Relaxed structures from a DFT study of a Si dangling bond (backed by two Si and one O) near the interface of SiO2 on Si(001) (model 3)

They can include metastable forms and reference structures, such as a clean host or a free molecule. Learned potentials proposed many of the starting structures, and made any amorphous part.

A reaction's end (FH6O69Si133, net moment 1 μB), relaxed in r2SCAN:
209
Lattice="10.8886 0 0 0 10.8886 0 0.5359 0.1607 30.0152" pbc="T T T"
O 2.794 8.179 0.137
O 8.281 2.686 0.249
Si 1.646 7.072 0.587
Si 3.929 9.28 0.615
Si 4.436 4.079 0.675
Si 1.379 1.253 0.8
Si 7.215 1.544 0.773
Si 9.39 3.788 0.765
Si 7.485 7.385 0.758
Si 9.183 9.119 0.759
Si 2.863 5.425 1.858
Si 5.596 8.202 1.93
Si 8.329 5.517 1.973
Si 0.113 8.192 1.98
Si 2.873 10.864 2.028
Si 0.052 2.662 2.115
Si 5.7 2.757 2.103
Si 8.3 10.844 2.092
Si 1.511 4.099 3.309
Si 4.241 6.773 3.278
Si 4.242 1.38 3.361
Si 6.999 4.171 3.423
Si 9.722 6.784 3.383
Si 1.464 9.538 3.38
Si 6.848 9.562 3.408
Si 9.646 1.29 3.481
Si 2.855 2.74 4.698
Si 0.178 5.428 4.738
Si 5.57 5.476 4.738
Si 2.874 8.146 4.665
Si 8.285 8.165 4.693
Si 5.549 0.033 4.782
Si 8.318 2.745 4.763
Si 0.148 10.864 4.802
Si 1.507 1.377 6.096
Si 6.936 1.393 6.113
Si 4.216 4.096 6.08
Si 9.699 4.078 6.11
Si 1.533 6.806 6.078
Si 6.941 6.826 6.096
Si 4.187 9.519 6.083
Si 9.637 9.505 6.103
Si 8.311 5.444 7.436
Si 0.14 8.151 7.432
Si 2.845 10.889 7.448
Si 0.15 2.715 7.477
Si 5.574 2.749 7.455
Si 2.872 5.452 7.461
Si 5.57 8.185 7.452
Si 8.297 10.899 7.459
Si 4.209 1.377 8.788
Si 9.66 1.36 8.838
Si 1.515 4.079 8.819
Si 6.952 4.096 8.815
Si 4.227 6.819 8.832
Si 9.678 6.791 8.797
Si 1.478 9.525 8.804
Si 6.92 9.552 8.818
Si 8.295 8.153 10.125
Si 2.881 2.727 10.179
Si 8.294 2.733 10.197
Si 11.032 5.427 10.161
Si 5.603 5.454 10.182
Si 2.844 8.185 10.18
Si 5.551 10.933 10.161
Si 11.023 10.875 10.185
Si 1.523 1.353 11.524
Si 4.251 4.089 11.546
Si 1.504 6.773 11.524
Si 6.968 6.815 11.538
Si 9.628 9.495 11.5
Si 4.194 9.588 11.528
Si 6.881 1.4 11.552
Si 9.681 4.09 11.551
Si 10.962 8.086 12.837
Si 5.584 8.222 12.82
Si 8.217 10.844 12.813
Si 11.064 2.709 12.867
Si 2.911 5.451 12.898
Si 8.326 5.454 12.927
Si 5.568 2.775 12.994
Si 2.854 10.924 12.956
Si 9.601 1.313 14.073
Si 1.433 9.434 14.133
Si 1.567 4.055 14.237
Si 4.284 6.891 14.21
Si 9.666 6.792 14.34
Si 6.891 9.526 14.26
Si 4.206 1.411 14.388
Si 6.974 4.16 14.352
Si 10.886 10.751 15.391
Si 8.383 2.676 15.539
Si 2.818 8.175 15.524
Si 11.105 5.39 15.599
Si 8.264 8.196 15.649
Si 5.766 5.759 15.659
Si 5.586 10.904 15.681
Si 3.051 2.973 15.769
O 1.07 0.885 16.097
Si 10.115 3.645 16.793
Si 7.269 1.151 16.931
Si 4.221 4.629 16.878
Si 1.795 6.563 16.895
Si 4.001 9.637 16.891
Si 9.407 9.759 16.914
Si 0.824 2.003 17.245
O 2.34 2.601 17.26
Si 6.906 7.139 17.258
O 3.016 5.609 17.434
O 8.35 10.908 17.446
H 3.09 10.572 17.61
O 6.751 1.996 18.229
O 5.012 4.009 18.159
H 9.714 4.018 18.162
O 1.078 7.214 18.204
O 9.994 8.998 18.245
Si 5.365 8.541 18.39
O 11.188 1.201 18.549
Si 6.313 3.405 18.893
O 7.555 4.457 18.907
O 9.559 6.431 18.933
Si 10.617 7.671 18.953
Si 7.981 6.026 19.119
O 5.978 9.816 19.252
O 4.738 7.518 19.524
Si 10.916 1.211 20.14
O 5.857 3.113 20.399
O 9.328 1.151 20.512
O 11.037 8.097 20.455
O 0.671 2.574 20.686
O 7.712 6.342 20.703
Si 5.65 10.384 20.741
O 0.7 10.745 20.739
O 4.675 0.781 20.793
O 3.265 2.947 21.014
Si 4.541 7.65 21.134
Si 4.729 2.336 21.249
O 1.591 4.933 21.411
Si 10.937 9.41 21.395
O 7.041 10.859 21.387
O 3.021 7.241 21.495
O 4.911 9.179 21.548
Si 8.598 0.224 21.638
Si 1.79 3.316 21.575
O 9.358 9.684 21.654
O 5.497 6.646 21.955
Si 7.008 6.119 22.152
Si 2.32 6.045 22.333
O 7.015 4.561 22.621
O 5.217 2.542 22.782
O 0.799 9.142 22.79
O 8.751 0.936 23.072
O 1.54 2.786 23.078
O 3.462 5.229 23.141
O 7.689 7.006 23.325
O 1.314 6.658 23.43
Si 6.23 3.519 23.596
H 2.035 3.153 23.817
Si 0.655 8.034 23.955
O 10.004 7.741 24.251
O 7.229 2.575 24.44
Si 8.079 1.2 24.51
O 5.386 4.402 24.661
Si 3.934 5.097 24.671
Si 8.552 7.236 24.676
O 7.138 10.815 24.919
O 2.827 4.107 25.335
O 1.36 8.573 25.285
O 4.007 6.549 25.364
O 8.647 5.821 25.472
O 9.293 1.414 25.554
O 7.939 8.388 25.648
O 5.418 8.803 25.733
H 2.843 10.567 25.79
Si 6.851 9.559 25.916
O 0.756 2.66 26.125
Si 4.515 7.646 26.446
Si 2.141 9.434 26.403
Si 10.145 2.258 26.63
Si 1.989 3.586 26.615
O 9.366 3.653 26.928
Si 8.925 5.221 26.951
O 3.229 8.409 27.073
O 1.457 4.888 27.392
O 6.894 10.188 27.419
O 2.992 2.682 27.517
O 5.206 4.133 27.453
O 1.075 10.009 27.48
O 10.09 6.138 27.642
O 5.357 6.817 27.567
O 5.276 1.414 27.708
O 7.551 5.327 27.791
O 10.343 1.248 27.895
Si 4.51 2.796 28.071
Si 5.979 5.416 28.107
Si 6.094 0.23 28.477
Si 11.374 5.579 28.485
Si 11.078 10.838 28.542
O 10.014 9.827 29.234
O 1.308 6.725 29.289
H 7.732 7.288 29.343
O 5.059 10.173 29.291
O 7.138 0.945 29.478
O 10.689 4.484 29.458
O 1.157 0.455 29.738
O 4.518 2.993 29.683
O 5.77 5.314 29.718
F 2.326 4.282 29.762
H 2.26 3.336 29.977

A reaction's end (FH6O69Si133, net moment 1 μB), relaxed in r2SCAN:
209
Lattice="10.8886 0 0 0 10.8886 0 0.5359 0.1607 30.0152" pbc="T T T"
Si 1.086 1.534 0.12
O 2.852 8.203 0.163
O 8.395 2.695 0.284
Si 4.363 4.181 0.63
Si 1.683 7.122 0.597
Si 9.123 9.056 0.742
Si 3.99 9.286 0.678
Si 7.296 1.559 0.767
Si 7.48 7.313 0.809
Si 9.488 3.785 0.872
Si 2.854 5.471 1.89
Si 5.66 2.757 1.993
Si 8.345 5.476 2.044
Si 0.099 8.194 1.963
Si 5.628 8.177 1.987
Si 0.24 2.582 2.071
Si 8.333 10.827 2.088
Si 2.943 10.764 2.178
Si 1.563 4.079 3.318
Si 4.259 6.77 3.317
Si 9.751 1.247 3.428
Si 4.289 1.37 3.361
Si 6.972 4.111 3.401
Si 9.753 6.774 3.402
Si 1.455 9.492 3.415
Si 6.893 9.556 3.431
Si 2.909 2.726 4.71
Si 8.367 2.701 4.704
Si 0.208 5.403 4.742
Si 5.587 5.44 4.748
Si 2.883 8.118 4.7
Si 8.323 8.156 4.715
Si 5.596 0.03 4.797
Si 0.173 10.835 4.832
Si 1.542 1.363 6.098
Si 7.002 1.372 6.112
Si 4.249 4.074 6.109
Si 9.71 4.051 6.088
Si 1.558 6.766 6.106
Si 6.965 6.805 6.093
Si 4.211 9.514 6.083
Si 9.666 9.485 6.135
Si 8.335 5.422 7.432
Si 5.592 8.169 7.449
Si 0.17 2.7 7.468
Si 5.627 2.726 7.456
Si 2.9 5.423 7.488
Si 0.169 8.125 7.451
Si 2.875 10.877 7.458
Si 8.331 10.88 7.484
Si 9.692 1.349 8.849
Si 4.245 1.363 8.79
Si 1.53 4.055 8.829
Si 6.982 4.083 8.825
Si 4.254 6.807 8.841
Si 9.697 6.768 8.804
Si 1.507 9.511 8.813
Si 6.939 9.533 8.825
Si 8.314 8.135 10.131
Si 2.906 2.708 10.182
Si 8.323 2.72 10.206
Si 5.629 5.442 10.188
Si 11.052 5.41 10.171
Si 2.871 8.173 10.19
Si 5.574 10.916 10.17
Si 11.052 10.862 10.195
Si 1.548 1.34 11.535
Si 4.271 4.079 11.547
Si 1.524 6.762 11.528
Si 9.646 9.483 11.501
Si 4.214 9.579 11.539
Si 6.902 1.389 11.556
Si 9.701 4.079 11.564
Si 6.988 6.804 11.55
Si 10.978 8.076 12.839
Si 5.601 8.213 12.831
Si 8.236 10.832 12.818
Si 11.084 2.698 12.876
Si 2.93 5.441 12.902
Si 8.345 5.444 12.939
Si 5.588 2.767 12.996
Si 2.875 10.913 12.968
Si 9.613 1.306 14.079
Si 1.443 9.425 14.137
Si 1.582 4.052 14.243
Si 4.295 6.885 14.217
Si 9.682 6.788 14.347
Si 6.907 9.52 14.269
Si 4.225 1.409 14.393
Si 6.986 4.154 14.361
Si 10.9 10.746 15.395
Si 8.395 2.669 15.548
Si 2.819 8.164 15.531
Si 11.12 5.388 15.608
Si 5.78 5.758 15.664
Si 8.282 8.193 15.658
Si 5.601 10.901 15.687
Si 3.067 2.972 15.77
O 1.087 0.888 16.087
Si 10.127 3.643 16.797
Si 7.281 1.148 16.946
Si 4.231 4.632 16.88
Si 1.799 6.561 16.92
Si 4.005 9.632 16.88
Si 9.422 9.759 16.922
Si 0.841 2.003 17.238
O 2.357 2.599 17.261
Si 6.923 7.134 17.267
O 3.026 5.608 17.448
O 8.363 10.905 17.456
H 3.1 10.563 17.611
O 6.765 1.993 18.245
O 5.029 4.006 18.152
H 9.729 4.021 18.166
O 1.079 7.199 18.235
O 10.007 8.996 18.253
Si 5.372 8.539 18.374
O 11.205 1.191 18.537
Si 6.324 3.407 18.899
O 7.57 4.455 18.918
O 9.557 6.444 18.988
Si 10.622 7.679 18.983
Si 7.98 6.025 19.15
O 5.967 9.834 19.218
O 4.758 7.524 19.522
Si 10.901 1.24 20.12
O 5.846 3.136 20.402
O 9.306 1.178 20.459
O 11.036 8.136 20.479
O 0.637 2.621 20.648
O 4.633 0.816 20.722
O 7.681 6.319 20.734
Si 5.617 10.425 20.692
O 0.681 10.791 20.76
O 3.229 2.995 20.959
Si 4.528 7.695 21.123
Si 4.682 2.362 21.21
O 7.006 10.903 21.336
O 1.557 4.988 21.379
Si 10.912 9.457 21.41
Si 1.757 3.368 21.533
O 2.999 7.291 21.457
O 4.872 9.235 21.512
Si 8.562 0.269 21.59
O 9.328 9.731 21.642
O 5.482 6.728 21.987
Si 6.966 6.13 22.184
Si 2.291 6.103 22.295
O 6.902 4.578 22.661
O 5.133 2.534 22.757
O 0.756 9.204 22.819
O 8.688 1.015 23.008
O 1.516 2.838 23.036
O 3.441 5.29 23.096
O 1.3 6.718 23.406
O 7.688 6.98 23.361
Si 6.117 3.509 23.605
H 1.93 3.283 23.784
Si 0.637 8.078 23.969
O 9.99 7.769 24.275
O 7.122 2.565 24.441
Si 8.035 1.231 24.46
Si 3.845 5.147 24.644
O 5.24 4.345 24.681
Si 8.551 7.233 24.706
O 7.163 10.802 24.88
O 2.624 4.274 25.274
O 4.002 6.59 25.34
O 1.347 8.597 25.307
O 9.277 1.498 25.451
O 8.695 5.821 25.505
O 7.915 8.377 25.676
O 5.402 8.84 25.723
Si 6.846 9.577 25.907
H 2.772 10.607 25.897
O 0.727 2.664 26.184
Si 4.517 7.669 26.435
Si 2.109 9.43 26.465
Si 10.101 2.235 26.616
Si 1.996 3.577 26.594
O 9.345 3.627 26.996
Si 8.973 5.214 26.982
O 3.229 8.41 27.087
O 3.155 2.649 27.219
O 6.882 10.243 27.389
O 5.346 4.146 27.45
O 5.388 6.836 27.532
O 1.612 4.764 27.614
O 10.21 6.068 27.632
O 1.04 9.932 27.581
O 10.204 1.105 27.784
O 7.625 5.412 27.844
O 5.34 1.496 27.915
Si 4.516 2.876 28.048
Si 6.039 5.463 28.112
Si 6.17 0.249 28.537
Si 0.578 5.583 28.543
Si 10.872 10.709 28.525
H 1.376 2.67 29.067
O 9.826 9.636 29.148
O 1.425 6.763 29.259
H 7.725 7.247 29.393
O 5.202 10.159 29.387
O 7.313 0.914 29.462
O 4.156 3.344 29.569
O 10.837 4.606 29.649
F 3.068 1.109 29.731
O 5.795 5.383 29.723
O 0.682 0.394 29.878

A reaction's end (FH6O69Si133, net moment 1 μB), relaxed in r2SCAN:
209
Lattice="10.8886 0 0 0 10.8886 0 0.5359 0.1607 30.0152" pbc="T T T"
O 2.814 8.155 0.148
O 8.276 2.684 0.256
Si 1.661 7.06 0.609
Si 3.948 9.258 0.629
Si 4.442 4.107 0.671
Si 7.244 1.522 0.802
Si 9.376 3.79 0.789
Si 7.536 7.412 0.774
Si 9.258 9.163 0.812
Si 0.968 0.789 1.093
Si 2.853 5.406 1.87
Si 5.622 8.198 1.941
Si 8.328 5.517 2.002
Si 0.145 8.177 2.027
Si 2.885 10.827 2.042
Si 0.044 2.65 2.117
Si 5.685 2.739 2.082
Si 8.33 10.857 2.151
Si 1.502 4.073 3.317
Si 4.249 6.764 3.282
Si 4.236 1.367 3.363
Si 6.979 4.161 3.427
Si 9.732 6.77 3.413
Si 1.498 9.512 3.423
Si 6.857 9.56 3.43
Si 9.646 1.326 3.532
Si 2.853 2.725 4.709
Si 5.56 5.462 4.748
Si 2.885 8.113 4.706
Si 8.292 8.158 4.713
Si 5.548 0.029 4.795
Si 8.29 2.746 4.8
Si 0.186 5.41 4.76
Si 0.153 10.858 4.81
Si 1.509 1.361 6.112
Si 6.923 1.384 6.142
Si 4.21 4.082 6.094
Si 9.693 4.072 6.129
Si 1.536 6.781 6.108
Si 6.942 6.813 6.104
Si 4.197 9.506 6.102
Si 9.646 9.499 6.117
Si 0.142 8.14 7.447
Si 0.148 2.703 7.487
Si 5.565 2.739 7.477
Si 2.871 5.431 7.486
Si 8.31 5.439 7.453
Si 5.578 8.174 7.466
Si 2.848 10.875 7.463
Si 8.3 10.889 7.472
Si 4.204 1.366 8.807
Si 1.511 4.061 8.837
Si 6.951 4.088 8.829
Si 4.23 6.808 8.845
Si 9.677 6.785 8.812
Si 1.48 9.515 8.818
Si 6.925 9.541 8.831
Si 9.661 1.35 8.851
Si 8.297 8.146 10.141
Si 2.876 2.713 10.197
Si 8.294 2.724 10.207
Si 5.604 5.446 10.195
Si 11.03 5.417 10.172
Si 2.847 8.174 10.191
Si 5.552 10.922 10.171
Si 11.024 10.866 10.197
Si 1.519 1.342 11.541
Si 1.505 6.763 11.531
Si 9.629 9.488 11.512
Si 4.194 9.579 11.538
Si 6.88 1.391 11.56
Si 4.25 4.08 11.555
Si 9.68 4.081 11.562
Si 6.969 6.806 11.551
Si 10.962 8.076 12.843
Si 5.583 8.214 12.829
Si 8.216 10.837 12.822
Si 11.06 2.701 12.879
Si 2.909 5.442 12.906
Si 8.326 5.445 12.938
Si 5.568 2.767 13.001
Si 2.854 10.914 12.967
Si 9.595 1.307 14.084
Si 1.43 9.423 14.139
Si 1.565 4.049 14.245
Si 4.28 6.884 14.216
Si 9.666 6.785 14.346
Si 6.889 9.52 14.267
Si 4.206 1.405 14.394
Si 6.971 4.151 14.361
Si 10.886 10.744 15.394
Si 2.813 8.166 15.53
Si 8.38 2.67 15.551
Si 11.103 5.384 15.608
Si 5.763 5.753 15.661
Si 8.268 8.193 15.651
Si 5.584 10.899 15.687
Si 3.051 2.967 15.772
O 1.075 0.883 16.086
Si 10.115 3.639 16.8
Si 7.266 1.143 16.941
Si 4.218 4.624 16.881
Si 1.792 6.557 16.906
Si 3.995 9.632 16.889
Si 9.408 9.756 16.92
Si 0.826 1.997 17.238
O 2.342 2.594 17.265
Si 6.908 7.132 17.253
O 3.014 5.602 17.443
O 8.348 10.901 17.453
H 3.088 10.562 17.618
O 6.747 1.985 18.241
O 5.011 3.999 18.159
H 9.723 4.006 18.174
O 1.076 7.206 18.217
O 9.992 8.992 18.251
Si 5.367 8.534 18.375
O 11.186 1.183 18.535
Si 6.312 3.4 18.893
O 7.556 4.449 18.9
O 9.555 6.426 18.941
Si 10.613 7.665 18.96
Si 7.976 6.019 19.116
O 5.977 9.813 19.233
O 4.746 7.512 19.511
Si 10.91 1.205 20.123
O 5.855 3.124 20.403
O 9.32 1.144 20.489
O 11.026 8.095 20.463
O 0.662 2.572 20.664
O 7.697 6.33 20.7
Si 5.642 10.387 20.718
O 0.698 10.745 20.732
O 4.674 0.787 20.765
O 3.255 2.943 20.995
Si 4.533 7.659 21.116
Si 4.72 2.338 21.235
O 1.588 4.937 21.369
Si 10.936 9.415 21.395
O 7.035 10.847 21.368
Si 1.779 3.32 21.548
O 3.008 7.252 21.463
O 4.892 9.191 21.526
Si 8.589 0.228 21.622
O 9.361 9.695 21.669
O 5.487 6.668 21.955
Si 6.991 6.124 22.15
Si 2.31 6.051 22.292
O 6.98 4.571 22.633
O 5.197 2.534 22.773
O 0.812 9.152 22.785
O 8.718 0.968 23.043
O 1.523 2.809 23.057
O 3.46 5.247 23.103
O 7.686 7.012 23.314
O 1.298 6.65 23.39
Si 6.195 3.517 23.595
H 1.981 3.218 23.798
Si 0.661 8.029 23.934
O 10.007 7.753 24.229
O 7.196 2.579 24.445
Si 8.07 1.22 24.491
Si 3.91 5.13 24.64
O 5.334 4.381 24.662
Si 8.559 7.242 24.657
O 7.156 10.824 24.927
O 2.752 4.208 25.309
O 4.032 6.582 25.325
O 1.385 8.534 25.266
O 8.658 5.826 25.448
O 9.308 1.456 25.498
O 7.954 8.389 25.64
O 5.437 8.817 25.743
H 2.866 10.539 25.738
Si 6.875 9.564 25.919
O 0.764 2.682 26.122
Si 4.532 7.651 26.436
Si 2.158 9.421 26.37
Si 10.146 2.273 26.601
Si 2.01 3.588 26.603
O 9.369 3.666 26.915
Si 8.971 5.242 26.926
O 3.243 8.406 27.066
O 3.1 2.657 27.36
O 5.337 4.108 27.445
O 1.077 10.014 27.418
O 6.931 10.176 27.428
O 1.549 4.813 27.531
O 10.189 6.137 27.551
O 5.367 6.798 27.55
O 10.311 1.237 27.84
O 5.35 1.418 27.78
O 7.62 5.399 27.803
Si 4.564 2.801 28.01
Si 6.045 5.429 28.1
Si 6.142 0.193 28.512
Si 11.394 5.574 28.502
Si 11.161 10.905 28.497
O 1.344 6.704 29.307
O 10.174 9.919 29.326
O 5.085 10.141 29.299
H 7.776 7.31 29.36
O 1.365 0.695 29.493
O 7.191 0.875 29.524
O 10.603 4.581 29.487
O 4.334 3.109 29.62
O 5.812 5.303 29.709
H 2.889 3.314 29.788
F 1.993 3.646 29.93

A reaction's end (FH6O69Si133, net moment 1 μB), relaxed in r2SCAN:
209
Lattice="10.8886 0 0 0 10.8886 0 0.5359 0.1607 30.0152" pbc="T T T"
O 2.797 8.235 0.119
O 8.313 2.709 0.243
H 1.79 4.442 0.532
Si 4.459 4.051 0.584
Si 1.637 7.146 0.551
Si 3.936 9.333 0.595
Si 1.201 1.256 0.74
Si 9.126 9.083 0.742
Si 7.255 1.556 0.772
Si 9.402 3.808 0.821
Si 7.437 7.372 0.771
Si 2.623 5.208 1.573
Si 2.839 0.056 1.936
Si 5.558 8.21 1.926
Si 8.3 5.524 1.988
Si 0.083 8.211 1.965
Si 5.693 2.759 2.069
Si 8.292 10.831 2.091
Si 10.891 2.639 2.183
Si 4.221 1.392 3.325
Si 1.473 4.074 3.337
Si 4.222 6.784 3.267
Si 1.45 9.587 3.323
Si 6.972 4.167 3.415
Si 9.712 6.792 3.378
Si 6.826 9.561 3.403
Si 9.603 1.265 3.514
Si 2.834 8.161 4.621
Si 2.852 2.74 4.698
Si 0.158 5.436 4.74
Si 5.538 5.473 4.722
Si 8.27 8.168 4.686
Si 5.52 0.039 4.76
Si 8.279 2.738 4.769
Si 0.137 10.857 4.804
Si 1.495 1.377 6.091
Si 6.9 1.391 6.114
Si 4.198 4.099 6.082
Si 9.676 4.075 6.102
Si 1.511 6.823 6.064
Si 6.923 6.825 6.082
Si 4.164 9.518 6.06
Si 9.623 9.501 6.103
Si 8.29 5.442 7.429
Si 2.85 5.463 7.448
Si 11.008 8.15 7.435
Si 5.549 8.185 7.434
Si 2.829 10.885 7.442
Si 0.133 2.716 7.468
Si 5.552 2.75 7.459
Si 8.277 10.899 7.45
Si 4.189 1.374 8.787
Si 9.643 1.36 8.83
Si 1.497 4.084 8.809
Si 6.936 4.095 8.814
Si 4.212 6.821 8.824
Si 9.658 6.787 8.794
Si 1.462 9.525 8.802
Si 6.901 9.549 8.807
Si 8.277 8.152 10.12
Si 2.861 2.729 10.173
Si 8.281 2.732 10.193
Si 11.015 5.425 10.159
Si 5.586 5.455 10.176
Si 2.831 8.185 10.175
Si 5.536 10.931 10.156
Si 11.006 10.877 10.18
Si 1.505 1.355 11.521
Si 6.868 1.397 11.547
Si 4.236 4.088 11.541
Si 9.667 4.087 11.55
Si 1.491 6.772 11.518
Si 6.953 6.814 11.536
Si 9.613 9.494 11.495
Si 4.18 9.587 11.525
Si 10.95 8.086 12.832
Si 5.57 8.221 12.819
Si 8.205 10.842 12.812
Si 11.047 2.708 12.869
Si 2.898 5.451 12.894
Si 8.312 5.452 12.925
Si 5.556 2.773 12.989
Si 2.84 10.925 12.951
Si 9.586 1.311 14.077
Si 1.42 9.433 14.131
Si 1.554 4.055 14.234
Si 4.271 6.891 14.209
Si 9.656 6.79 14.336
Si 6.879 9.523 14.26
Si 4.195 1.41 14.384
Si 6.961 4.157 14.351
Si 10.875 10.748 15.393
Si 8.37 2.674 15.545
Si 2.805 8.175 15.526
Si 11.094 5.388 15.6
Si 8.258 8.194 15.647
Si 5.756 5.758 15.655
Si 5.574 10.902 15.68
Si 3.04 2.974 15.762
O 1.062 0.882 16.097
Si 10.107 3.641 16.795
Si 7.256 1.147 16.936
Si 4.209 4.629 16.872
Si 1.782 6.563 16.899
Si 3.996 9.631 16.894
Si 9.398 9.756 16.918
Si 0.82 2 17.246
O 2.334 2.602 17.255
Si 6.909 7.127 17.255
O 3.005 5.609 17.434
O 8.34 10.906 17.446
H 3.089 10.562 17.623
O 5 4.002 18.149
O 6.731 1.983 18.238
H 9.713 4.018 18.164
O 1.066 7.21 18.211
O 9.982 8.993 18.251
Si 5.378 8.534 18.381
O 11.198 1.198 18.556
Si 6.297 3.399 18.891
O 7.547 4.443 18.891
O 9.551 6.43 18.951
Si 10.608 7.671 18.965
Si 7.975 6.008 19.126
O 6.001 9.808 19.236
O 4.768 7.509 19.521
Si 10.922 1.211 20.145
O 5.836 3.132 20.4
O 9.332 1.151 20.506
O 11.031 8.102 20.465
O 4.678 0.781 20.741
O 0.674 2.575 20.693
O 7.706 6.286 20.718
Si 5.66 10.389 20.718
O 0.702 10.746 20.754
O 3.257 2.933 21.053
Si 4.559 7.658 21.127
Si 4.726 2.321 21.245
O 1.591 4.948 21.405
Si 10.937 9.414 21.411
O 7.043 10.87 21.377
O 3.033 7.252 21.47
O 4.918 9.191 21.531
Si 8.6 0.235 21.639
Si 1.78 3.329 21.59
O 9.358 9.694 21.672
O 5.511 6.669 21.97
Si 7 6.086 22.169
Si 2.341 6.058 22.313
O 6.965 4.536 22.659
O 5.243 2.464 22.775
O 0.799 9.145 22.808
O 8.754 0.963 23.064
O 1.503 2.833 23.099
O 3.493 5.232 23.097
O 7.715 6.951 23.338
O 1.376 6.677 23.444
Si 6.205 3.463 23.62
H 1.911 3.285 23.845
Si 0.677 8.033 23.973
O 10.033 7.69 24.246
Si 8.12 1.198 24.524
O 7.226 2.549 24.477
Si 3.916 5.114 24.643
O 5.302 4.296 24.675
Si 8.588 7.174 24.681
O 7.231 10.783 24.946
O 2.69 4.286 25.315
O 4.102 6.573 25.3
O 1.344 8.584 25.32
O 9.365 1.42 25.535
O 8.702 5.754 25.471
O 7.975 8.319 25.659
O 5.465 8.829 25.744
Si 6.926 9.525 25.933
H 2.83 10.56 25.869
O 0.802 2.677 26.215
Si 4.577 7.642 26.421
Si 2.155 9.399 26.458
Si 2.085 3.568 26.637
Si 10.193 2.216 26.668
O 9.374 3.584 26.992
Si 9.013 5.17 26.952
O 3.269 8.36 27.059
O 3.258 2.628 27.211
O 5.427 4.122 27.394
O 7.003 10.121 27.447
O 10.274 6.019 27.547
O 5.436 6.805 27.525
O 5.465 1.395 27.646
O 1.127 9.93 27.599
O 1.704 4.732 27.686
O 7.688 5.4 27.846
O 10.375 1.161 27.899
Si 4.683 2.781 27.945
Si 6.096 5.432 28.09
Si 6.2 0.201 28.466
Si 0.596 5.551 28.529
Si 11.02 10.726 28.593
O 1.336 6.811 29.23
O 9.896 9.705 29.174
O 5.114 10.19 29.272
H 7.698 7.298 29.352
O 7.225 0.915 29.485
O 4.571 3.012 29.548
F 2.123 2.405 29.56
O 10.798 4.555 29.591
O 5.814 5.327 29.693
O 0.916 0.261 29.953
